Relaxed crystal structures

Zn4SeS3 (R3m), relaxed in HSE06:
{"group": "R3m", "cell": {"a": 3.884, "c": 38.091}, "sites": [["Zn", "3a", 0, 0, 0], ["Zn", "3a", 0, 0, 0.2446], ["Zn", "3a", 0, 0, 0.4964], ["Zn", "3a", 0, 0, 0.748], ["Se", "3a", 0, 0, 0.3093], ["S", "3a", 0, 0, 0.0615], ["S", "3a", 0, 0, 0.5581], ["S", "3a", 0, 0, 0.8098]]}

Zn4SeS3 (I-42m), relaxed in HSE06:
{"group": "I-42m", "cell": {"a": 5.494, "c": 10.982}, "sites": [["Se", "2a", 0, 0, 0], ["S", "2b", 0, 0, 0.5], ["S", "4d", 0, 0.5, 0.25], ["Zn", "8i", 0.2579, 0.2579, 0.128]]}
